Relaxed structures from a DFT study of the aqueous cleavage of the Si-O bond of Si(OSiH3)(OH)2-OSiH3 (a cluster model of SiO2) by HCl; 3 further explicit waters, its parts already together

They can include metastable forms and fragments. Learned potentials proposed many of the starting structures.

The reactants' complex (1 Cl, 15 H, 7 O and 3 Si atoms, singlet), relaxed in B3LYP-D4 in a continuum of water:
26
pbc="F F F"
O -1.372 -0.724 0.554
Si 0.216 -1.037 0.515
O 0.941 -0.021 1.599
O 0.474 -2.56 0.993
Si 0.911 -4.102 0.599
O 0.858 -0.789 -0.949
Si 0.749 -0.724 -2.593
Cl -2.398 1.515 -1.256
O -2.235 2.615 1.685
O 0.333 3.007 -0.969
O 0.311 2.539 1.534
H -1.731 -0.007 -0.033
H 1.873 -0.165 1.828
H 1.373 -4.142 -0.81
H 2.003 -4.527 1.504
H -0.262 -4.989 0.772
H -0.567 -1.236 -3.038
H 1.832 -1.562 -3.16
H 0.927 0.68 -3.03
H -0.711 2.568 1.693
H -2.617 1.962 2.293
H -2.443 2.281 0.779
H -0.502 2.531 -1.207
H 1.037 2.555 -1.462
H 0.416 2.755 0.526
H 0.586 1.576 1.633

The products' complex (1 Cl, 15 H, 7 O and 3 Si atoms, singlet), relaxed in B3LYP-D4 in a continuum of water:
26
pbc="F F F"
O 1.253 -0.615 0.284
Si 0.191 -1.606 -0.459
O -1.303 -1.513 0.152
O 0.083 -1.316 -2.042
Si 0.744 -1.345 -3.557
O 0.314 1.828 -0.12
Si -0.01 2.357 -1.659
Cl 0.972 -3.507 -0.187
O -1.577 1.909 1.711
O -1.395 -0.655 2.681
O 1.275 -0.88 3.094
H 1.02 0.353 0.185
H -1.405 -1.266 1.112
H 0.702 -2.731 -4.077
H 2.145 -0.869 -3.5
H -0.066 -0.451 -4.414
H -1.313 1.829 -2.135
H 1.086 1.846 -2.512
H -0.041 3.84 -1.712
H -1.569 1.022 2.147
H -0.4 1.908 0.585
H -1.413 2.547 2.421
H -1.962 -1.059 3.355
H -0.458 -0.756 2.996
H 1.439 -0.762 2.133
H 1.689 -0.112 3.518

An intermediate (1 Cl, 15 H, 7 O and 3 Si atoms, singlet), relaxed in B3LYP-D4 in a continuum of water:
26
pbc="F F F"
O 2.231 -0.871 1.485
Si 0.638 -0.442 1.413
O -0.495 -1.511 0.834
O 0.174 1.081 1.813
Si -0.359 2.025 3.058
O 0.831 0.184 -0.333
Si 0.454 1.751 -0.857
Cl 0.344 -1.214 3.549
O -2.347 -0.988 -1.154
O 1.435 -1.432 -2.108
O -0.893 -1.58 -3.377
H 2.76 -0.618 0.712
H -0.872 -2.104 1.502
H -1.645 1.52 3.59
H -0.559 3.377 2.485
H 0.65 2.093 4.139
H 0.721 1.706 -2.312
H -0.97 2.05 -0.613
H 1.342 2.733 -0.206
H -2.624 -0.063 -1.067
H 1.102 -0.536 -1.084
H -1.695 -1.13 -0.429
H 0.593 -1.545 -2.641
H 1.638 -2.305 -1.737
H -1.481 -1.31 -2.625
H -0.974 -0.871 -4.034
